Relaxed structures from a DFT study of Cr on Sc's site at the antiphase boundary on (111) in Al3Sc (Pm-3m)

They can include metastable forms and reference structures, such as a clean host or a free molecule. Learned potentials proposed many of the starting structures, and made any amorphous part.

A guest at one site (Al90CrSc29, net moment 3 μB), relaxed in r2SCAN:
120
Lattice="8.6692 -5.0052 0 0 10.0104 0 -1.3245 -0.7647 23.8138" pbc="T T T"
Al 8.599 -3.381 1.219
Sc 5.719 -3.344 1.199
Al 4.276 -0.857 1.218
Al 7.162 -0.857 1.218
Sc 2.805 1.62 1.199
Al 1.396 4.132 1.218
Sc -0.037 6.625 1.199
Al 2.839 6.631 1.218
Al 1.372 9.138 1.219
Al 5.719 1.664 1.256
Al 4.301 4.121 1.256
Al 7.136 4.12 1.258
Al 7.131 -4.254 3.571
Sc 2.826 -1.705 3.556
Al 5.717 -1.711 3.572
Al 1.387 0.801 3.569
Al 4.296 0.844 3.571
Al 7.138 0.847 3.568
Sc -0.063 3.3 3.556
Al 2.879 3.299 3.571
Cr 5.706 3.295 3.553
Al 1.377 5.807 3.572
Al 4.302 5.758 3.568
Al -0.119 8.303 3.571
Al 4.276 -2.55 5.914
Al 7.17 -2.546 5.918
Sc 5.718 -0.064 5.944
Sc -0.035 -0.02 5.945
Al 2.839 -0.028 5.914
Al 1.395 2.473 5.914
Al 4.31 2.488 5.878
Al 7.136 2.487 5.874
Al 5.722 4.936 5.874
Al -0.07 4.978 5.914
Sc 2.804 4.984 5.944
Al 1.38 7.482 5.918
Sc 5.723 -3.372 8.295
Al 1.38 -0.867 8.296
Al 4.293 -0.86 8.293
Al 7.16 -0.866 8.295
Al -0.061 1.629 8.296
Sc 2.835 1.637 8.294
Al 5.72 1.632 8.277
Al 1.402 4.148 8.293
Al 4.274 4.137 8.277
Al 7.178 4.144 8.273
Sc -0.058 6.642 8.295
Al 2.83 6.634 8.295
Sc 2.852 -1.691 10.567
Sc -0.038 3.315 10.567
Sc 5.741 3.314 10.553
Al 1.399 0.808 10.72
Al 7.176 0.808 10.715
Al 4.288 5.811 10.715
Al 7.187 -4.189 10.77
Al 5.746 -1.692 10.772
Al 4.3 0.817 10.77
Al 2.858 3.315 10.77
Al 1.408 5.822 10.772
Al -0.034 8.319 10.77
Al 4.37 -2.48 13.075
Al 0.048 0.028 13.13
Al 2.93 0.018 13.075
Al 5.827 0.027 13.13
Al 1.481 2.528 13.075
Al 7.259 2.527 13.074
Al 0.037 5.025 13.075
Al 2.937 5.033 13.13
Al 5.818 5.023 13.074
Sc 7.265 -2.48 13.277
Sc 4.375 2.526 13.279
Sc 1.484 7.531 13.277
Sc 4.391 -0.801 15.548
Sc 1.502 4.203 15.548
Sc 7.281 4.203 15.549
Al 5.823 -3.312 15.556
Al 1.505 -0.794 15.554
Al 7.284 -0.794 15.553
Al 0.065 1.7 15.554
Al 2.934 1.694 15.557
Al 5.843 1.7 15.555
Al 4.394 4.21 15.555
Al 0.043 6.699 15.556
Al 2.954 6.705 15.553
Al 7.284 -4.135 17.93
Al 2.941 -1.639 17.926
Al 5.84 -1.634 17.93
Sc 1.506 0.869 17.915
Al 4.395 0.87 17.932
Sc 7.286 0.869 17.914
Al 0.051 3.366 17.926
Al 2.951 3.371 17.932
Al 5.831 3.367 17.93
Al 1.505 5.875 17.93
Sc 4.395 5.875 17.914
Al 0.061 8.376 17.93
Al 4.397 -2.462 20.288
Sc 7.287 -2.466 20.307
Al 0.06 0.034 20.291
Al 2.955 0.035 20.291
Al 5.837 0.034 20.293
Al 1.508 2.542 20.291
Sc 4.397 2.539 20.323
Al 7.286 2.543 20.29
Al 0.067 5.039 20.288
Al 2.948 5.038 20.293
Al 5.845 5.038 20.29
Sc 1.508 7.544 20.307
Al 5.841 -3.3 22.659
Al 1.505 -0.8 22.659
Sc 4.395 -0.796 22.667
Al 7.286 -0.801 22.659
Al 0.06 1.704 22.659
Al 2.952 1.704 22.676
Al 5.837 1.705 22.676
Sc 1.508 4.204 22.667
Al 4.395 4.202 22.676
Sc 7.282 4.205 22.667
Al 0.062 6.709 22.659
Al 2.949 6.71 22.659

A guest at one site (Al90CrSc29, net moment 2.8 μB), relaxed in r2SCAN:
120
Lattice="8.6692 -5.0052 0 0 10.0104 0 -1.3245 -0.7647 23.8138" pbc="T T T"
Sc 5.719 -3.371 1.205
Al 1.384 -0.869 1.209
Al 4.274 -0.869 1.209
Al 7.163 -0.869 1.209
Al -0.061 1.633 1.209
Sc 2.829 1.634 1.204
Al 5.719 1.634 1.212
Al 1.385 4.136 1.209
Al 4.274 4.136 1.212
Al 7.164 4.136 1.211
Sc -0.06 6.638 1.205
Al 2.829 6.638 1.209
Al 7.16 -4.206 3.581
Sc 2.827 -1.704 3.567
Al 5.717 -1.707 3.581
Al 1.387 0.801 3.577
Al 4.271 0.801 3.582
Al 7.165 0.801 3.58
Sc -0.062 3.3 3.567
Al 2.829 3.298 3.582
Sc 5.719 3.302 3.58
Al 1.38 5.805 3.581
Al 4.276 5.805 3.58
Al -0.062 8.304 3.581
Al 4.275 -2.534 5.939
Al 7.171 -2.529 5.944
Al 2.831 -0.036 5.942
Al 1.384 2.469 5.942
Al -0.057 4.97 5.939
Al 1.395 7.475 5.944
Sc -0.066 -0.038 5.962
Sc 5.72 -0.027 5.961
Al 4.288 2.476 5.965
Al 7.162 2.471 5.958
Sc 2.837 4.967 5.961
Al 5.721 4.967 5.958
Sc 5.722 -3.344 8.309
Al 1.369 -0.87 8.322
Al 4.301 -0.844 8.322
Al 7.154 -0.85 8.321
Al -0.069 1.621 8.322
Sc 2.812 1.624 8.312
Al 1.42 4.146 8.322
Sc -0.035 6.628 8.309
Al 2.841 6.621 8.321
Al 5.723 1.659 8.359
Al 4.298 4.127 8.359
Al 7.165 4.137 8.363
Cr 5.756 3.323 10.521
Sc 2.858 -1.696 10.579
Sc -0.04 3.323 10.579
Al 1.399 0.808 10.723
Al 7.149 0.873 10.739
Al 4.331 5.755 10.739
Al 7.17 -4.231 10.764
Al 5.749 -1.688 10.773
Al 4.335 0.864 10.766
Al 2.916 3.323 10.766
Al 1.413 5.823 10.773
Al -0.079 8.325 10.764
Al 7.242 2.539 13.044
Al 5.82 5.002 13.044
Al 4.363 -2.484 13.06
Al 0.051 0.029 13.108
Al 2.939 0.032 13.066
Al 5.833 0.009 13.12
Al 1.497 2.53 13.066
Al 0.03 5.021 13.06
Al 2.924 5.047 13.12
Sc 4.396 2.538 13.235
Sc 7.265 -2.502 13.262
Sc 1.465 7.543 13.262
Al 5.82 -3.316 15.543
Al 1.501 -0.797 15.539
Sc 4.389 -0.806 15.538
Al 7.28 -0.799 15.536
Al 0.06 1.698 15.539
Al 2.937 1.696 15.527
Al 5.834 1.695 15.536
Sc 1.496 4.204 15.538
Al 4.385 4.205 15.536
Sc 7.271 4.198 15.518
Al 0.039 6.699 15.543
Al 2.948 6.704 15.536
Al 7.281 -4.137 17.914
Al 2.939 -1.64 17.914
Al 5.838 -1.639 17.917
Sc 1.503 0.868 17.898
Al 4.392 0.871 17.915
Sc 7.28 0.866 17.901
Al 0.05 3.365 17.914
Al 2.95 3.368 17.915
Al 5.827 3.364 17.913
Al 1.5 5.876 17.917
Sc 4.39 5.872 17.901
Al 0.058 8.374 17.914
Al 4.395 -2.465 20.278
Sc 7.285 -2.468 20.295
Al 0.055 0.032 20.279
Al 2.952 0.033 20.278
Al 5.837 0.033 20.282
Al 1.504 2.54 20.278
Sc 4.394 2.537 20.297
Al 7.283 2.54 20.277
Al 0.063 5.039 20.278
Al 2.947 5.038 20.282
Al 5.841 5.037 20.277
Sc 1.505 7.543 20.295
Al 5.838 -3.303 22.652
Al 1.504 -0.8 22.651
Sc 4.394 -0.8 22.655
Al 7.284 -0.8 22.652
Al 0.059 1.703 22.651
Al 2.949 1.703 22.653
Al 5.838 1.703 22.653
Sc 1.504 4.205 22.655
Al 4.394 4.205 22.653
Sc 7.283 4.205 22.653
Al 0.059 6.707 22.652
Al 2.949 6.708 22.652

A guest at one site (Al90CrSc29, net moment 3.1 μB), relaxed in r2SCAN:
120
Lattice="8.6692 -5.0052 0 0 10.0104 0 -1.3245 -0.7647 23.8138" pbc="T T T"
Sc 5.72 -3.371 1.209
Al 1.386 -0.868 1.21
Al 4.275 -0.868 1.211
Al 7.166 -0.869 1.208
Al -0.059 1.635 1.21
Sc 2.83 1.634 1.221
Al 5.72 1.636 1.21
Al 1.385 4.136 1.211
Al 4.277 4.135 1.21
Al 7.166 4.137 1.209
Sc -0.059 6.64 1.209
Al 2.83 6.641 1.208
Al 7.16 -4.205 3.58
Sc 2.829 -1.701 3.567
Al 5.719 -1.708 3.579
Al 1.389 0.802 3.592
Al 4.268 0.801 3.593
Al 7.168 0.801 3.577
Sc -0.059 3.301 3.567
Al 2.828 3.296 3.593
Sc 5.715 3.299 3.569
Al 1.381 5.807 3.579
Al 4.277 5.807 3.577
Al -0.062 8.303 3.58
Al 4.272 -2.523 5.945
Al 7.186 -2.535 5.95
Sc -0.081 -0.047 5.942
Sc 5.743 -0.047 5.941
Al 7.152 2.466 5.948
Al -0.049 4.961 5.945
Sc 2.831 4.997 5.941
Al 5.712 4.961 5.948
Al 1.398 7.491 5.95
Al 2.833 -0.007 5.975
Al 1.41 2.457 5.975
Al 4.255 2.457 5.985
Sc 5.724 -3.371 8.309
Al 7.156 -0.864 8.306
Al 1.411 -0.821 8.302
Al 4.266 -0.811 8.304
Al -0.005 1.632 8.302
Cr 2.825 1.631 8.28
Al 5.664 1.626 8.306
Al 1.43 4.1 8.304
Al 4.24 4.093 8.306
Al 7.188 4.15 8.304
Sc -0.057 6.642 8.309
Al 2.83 6.629 8.306
Sc 2.85 -1.715 10.58
Al 1.427 0.824 10.647
Sc -0.061 3.326 10.58
Sc 5.765 3.329 10.58
Al 4.277 0.834 10.716
Al 7.165 0.813 10.71
Al 2.86 3.287 10.716
Al 4.287 5.799 10.71
Al 7.201 -4.184 10.764
Al 5.737 -1.69 10.759
Al 1.405 5.814 10.759
Al -0.024 8.328 10.764
Al 2.916 0.017 13.048
Al 1.473 2.517 13.048
Al 4.367 -2.482 13.074
Al 0.048 0.028 13.114
Al 5.824 0.029 13.12
Al 7.259 2.52 13.076
Al 0.034 5.023 13.074
Al 2.937 5.03 13.12
Al 5.812 5.026 13.076
Sc 7.257 -2.48 13.276
Sc 4.365 2.52 13.253
Sc 1.481 7.525 13.276
Al 1.503 -0.797 15.55
Sc 4.389 -0.8 15.539
Al 7.283 -0.793 15.548
Al 0.062 1.7 15.55
Al 2.935 1.694 15.548
Al 5.842 1.7 15.543
Sc 1.502 4.201 15.539
Al 4.393 4.209 15.543
Sc 7.281 4.204 15.539
Al 2.955 6.703 15.548
Al 5.821 -3.312 15.554
Al 0.042 6.697 15.554
Al 7.283 -4.134 17.922
Al 2.94 -1.639 17.919
Al 5.839 -1.635 17.923
Sc 1.506 0.869 17.911
Al 4.393 0.871 17.921
Sc 7.284 0.869 17.911
Al 0.05 3.366 17.919
Al 2.951 3.369 17.921
Al 5.828 3.365 17.916
Al 1.504 5.874 17.923
Sc 4.394 5.873 17.911
Al 0.061 8.374 17.922
Al 4.397 -2.462 20.284
Sc 7.287 -2.467 20.3
Al 0.059 0.034 20.287
Al 2.955 0.034 20.284
Al 5.838 0.034 20.287
Al 1.507 2.542 20.284
Sc 4.397 2.539 20.3
Al 7.287 2.542 20.284
Al 0.066 5.039 20.284
Al 2.948 5.039 20.287
Al 5.845 5.039 20.284
Sc 1.507 7.544 20.3
Al 5.841 -3.301 22.656
Al 1.506 -0.8 22.658
Sc 4.396 -0.799 22.657
Al 7.286 -0.801 22.656
Al 0.06 1.704 22.658
Al 2.952 1.704 22.658
Al 5.839 1.705 22.656
Sc 1.506 4.207 22.657
Al 4.396 4.205 22.656
Sc 7.285 4.206 22.657
Al 0.062 6.709 22.656
Al 2.949 6.71 22.656

A guest at one site (Al90CrSc29, net moment 3.1 μB), relaxed in r2SCAN:
120
Lattice="8.6692 -5.0052 0 0 10.0104 0 -1.3245 -0.7647 23.8138" pbc="T T T"
Sc 5.721 -3.373 1.21
Al 1.382 -0.868 1.227
Al 4.275 -0.869 1.21
Al 7.164 -0.868 1.209
Al -0.06 1.631 1.227
Sc 2.827 1.632 1.212
Al 5.719 1.634 1.21
Al 1.385 4.137 1.21
Al 4.274 4.136 1.21
Al 7.167 4.138 1.227
Sc -0.06 6.641 1.21
Al 2.83 6.639 1.209
Al 7.187 -4.22 3.624
Sc 2.853 -1.719 3.552
Al 5.728 -1.719 3.586
Al 1.356 0.783 3.623
Al 4.254 0.796 3.586
Al 7.169 0.815 3.583
Sc -0.062 3.33 3.552
Al 2.816 3.286 3.586
Sc 5.693 3.287 3.554
Al 1.376 5.82 3.586
Al 4.29 5.801 3.583
Al -0.061 8.335 3.624
Al 7.199 -2.579 5.931
Al 4.274 -2.538 5.929
Al 2.773 -0.037 5.927
Sc 5.718 -0.035 5.939
Al 1.354 2.42 5.927
Al 4.282 2.472 5.934
Al 7.19 2.511 5.928
Al -0.061 4.97 5.929
Sc 2.828 4.969 5.939
Al 5.769 4.971 5.928
Al 1.366 7.525 5.931
Cr -0.076 -0.044 5.962
Al 1.358 -0.847 8.248
Al -0.055 1.6 8.248
Al 7.2 4.157 8.246
Sc 5.699 -3.358 8.311
Al 4.28 -0.856 8.28
Al 7.161 -0.878 8.283
Sc 2.856 1.649 8.312
Al 5.727 1.633 8.282
Al 1.398 4.134 8.28
Al 4.278 4.144 8.282
Sc -0.058 6.614 8.311
Al 2.82 6.641 8.283
Sc 2.843 -1.686 10.558
Sc -0.038 3.305 10.558
Sc 5.746 3.317 10.554
Al 1.392 0.803 10.696
Al 7.177 0.803 10.72
Al 4.284 5.814 10.72
Al 7.189 -4.195 10.761
Al 5.742 -1.69 10.77
Al 4.298 0.814 10.771
Al 2.854 3.315 10.771
Al 1.408 5.817 10.77
Al -0.038 8.323 10.761
Al 4.37 -2.476 13.073
Al 0.055 0.032 13.128
Al 2.93 0.019 13.073
Al 5.828 0.027 13.133
Al 1.481 2.528 13.073
Al 7.261 2.526 13.071
Al 0.04 5.022 13.073
Al 2.938 5.034 13.133
Al 5.819 5.025 13.071
Sc 7.265 -2.479 13.273
Sc 4.376 2.527 13.272
Sc 1.486 7.531 13.273
Sc 4.393 -0.802 15.549
Al 7.284 -0.793 15.55
Al 5.845 1.699 15.549
Sc 1.502 4.205 15.549
Al 4.394 4.212 15.549
Sc 7.281 4.204 15.546
Al 2.955 6.705 15.55
Al 5.823 -3.312 15.552
Al 1.505 -0.794 15.55
Al 0.065 1.7 15.55
Al 2.933 1.694 15.55
Al 0.044 6.699 15.552
Al 7.285 -4.134 17.927
Al 2.941 -1.639 17.924
Al 5.842 -1.635 17.927
Sc 1.507 0.87 17.913
Al 4.396 0.872 17.927
Sc 7.286 0.869 17.912
Al 0.051 3.367 17.924
Al 2.953 3.371 17.927
Al 5.83 3.366 17.923
Al 1.505 5.877 17.927
Sc 4.396 5.875 17.912
Al 0.062 8.376 17.927
Al 4.397 -2.464 20.287
Sc 7.288 -2.466 20.302
Al 0.06 0.035 20.293
Al 2.955 0.035 20.287
Al 5.839 0.035 20.29
Al 1.508 2.541 20.287
Sc 4.397 2.539 20.303
Al 7.287 2.542 20.289
Al 0.065 5.04 20.287
Al 2.95 5.04 20.29
Al 5.845 5.04 20.289
Sc 1.508 7.544 20.302
Al 5.84 -3.302 22.658
Al 1.505 -0.799 22.658
Sc 4.395 -0.799 22.662
Al 7.285 -0.799 22.656
Al 0.061 1.703 22.658
Al 2.951 1.704 22.655
Al 5.84 1.704 22.658
Sc 1.505 4.206 22.662
Al 4.396 4.206 22.658
Sc 7.285 4.206 22.676
Al 0.06 6.709 22.658
Al 2.951 6.709 22.656

A guest at one site (Al90CrSc29, net moment 3 μB), relaxed in r2SCAN:
120
Lattice="8.6692 -5.0052 0 0 10.0104 0 -1.3245 -0.7647 23.8138" pbc="T T T"
Sc 5.719 -3.372 1.201
Al 7.165 -0.869 1.203
Al 1.411 -0.823 1.204
Al 4.248 -0.822 1.203
Al -0.007 1.633 1.204
Cr 2.83 1.634 1.202
Al 5.666 1.634 1.203
Al 1.412 4.09 1.203
Al 4.248 4.09 1.203
Al 7.165 4.137 1.204
Sc -0.06 6.639 1.201
Al 2.83 6.639 1.203
Al 1.411 0.815 3.516
Al 4.243 0.816 3.519
Al 2.828 3.267 3.519
Al 7.171 -4.202 3.558
Sc 2.826 -1.731 3.556
Al 5.708 -1.7 3.558
Al 7.153 0.803 3.554
Sc -0.086 3.313 3.556
Sc 5.74 3.314 3.557
Al 1.382 5.793 3.558
Al 4.272 5.793 3.554
Al -0.054 8.311 3.558
Al 4.272 -2.536 5.923
Al 7.172 -2.532 5.927
Sc -0.06 -0.034 5.932
Al 2.829 -0.034 5.905
Sc 5.716 -0.034 5.933
Al 1.385 2.467 5.905
Al 4.282 2.472 5.909
Al 7.162 2.469 5.923
Al -0.06 4.968 5.923
Sc 2.829 4.967 5.933
Al 5.719 4.968 5.923
Al 1.394 7.477 5.927
Sc 5.722 -3.37 8.3
Al 1.38 -0.866 8.296
Al 4.291 -0.859 8.293
Al 7.159 -0.866 8.299
Al -0.06 1.628 8.296
Sc 2.833 1.636 8.28
Al 5.72 1.628 8.295
Al 1.402 4.146 8.293
Al 4.27 4.139 8.295
Al 7.181 4.146 8.297
Sc -0.058 6.64 8.3
Al 2.829 6.633 8.299
Sc 2.85 -1.693 10.573
Sc -0.041 3.315 10.573
Sc 5.74 3.314 10.573
Al 1.396 0.806 10.712
Al 7.174 0.806 10.718
Al 4.285 5.81 10.718
Al 7.187 -4.19 10.773
Al 5.745 -1.693 10.773
Al 4.295 0.816 10.768
Al 2.855 3.312 10.768
Al 1.406 5.822 10.773
Al -0.035 8.319 10.773
Al 4.369 -2.48 13.079
Al 0.048 0.028 13.133
Al 2.927 0.018 13.077
Al 5.828 0.027 13.133
Al 1.479 2.526 13.077
Al 7.26 2.526 13.079
Al 0.037 5.024 13.079
Al 2.938 5.034 13.133
Al 5.817 5.024 13.079
Sc 7.264 -2.481 13.282
Sc 4.373 2.525 13.279
Sc 1.484 7.531 13.282
Sc 4.393 -0.802 15.55
Sc 1.502 4.205 15.55
Al 5.824 -3.311 15.56
Al 1.505 -0.795 15.56
Al 7.284 -0.794 15.557
Al 0.064 1.701 15.56
Al 2.935 1.695 15.563
Al 5.844 1.701 15.557
Al 4.395 4.21 15.557
Sc 7.282 4.204 15.55
Al 0.044 6.7 15.56
Al 2.954 6.706 15.557
Al 7.285 -4.134 17.934
Al 2.94 -1.639 17.928
Al 5.842 -1.635 17.931
Sc 1.506 0.869 17.934
Al 4.395 0.871 17.933
Sc 7.286 0.869 17.92
Al 0.051 3.366 17.928
Al 2.952 3.37 17.933
Al 5.83 3.366 17.926
Al 1.505 5.877 17.931
Sc 4.396 5.875 17.92
Al 0.062 8.376 17.934
Al 4.398 -2.463 20.291
Sc 7.291 -2.468 20.312
Al 0.061 0.035 20.31
Al 2.954 0.036 20.306
Al 5.841 0.034 20.294
Al 1.508 2.54 20.306
Sc 4.395 2.537 20.312
Al 7.286 2.542 20.29
Al 0.066 5.04 20.291
Al 2.95 5.041 20.294
Al 5.845 5.039 20.29
Sc 1.508 7.548 20.312
Al 5.852 -3.306 22.666
Al 1.505 -0.768 22.705
Sc 4.419 -0.812 22.653
Al 7.295 -0.808 22.667
Al 0.087 1.688 22.705
Al 2.924 1.688 22.704
Al 5.828 1.7 22.667
Sc 1.506 4.233 22.653
Al 4.386 4.197 22.667
Sc 7.261 4.192 22.653
Al 0.063 6.721 22.666
Al 2.948 6.721 22.667
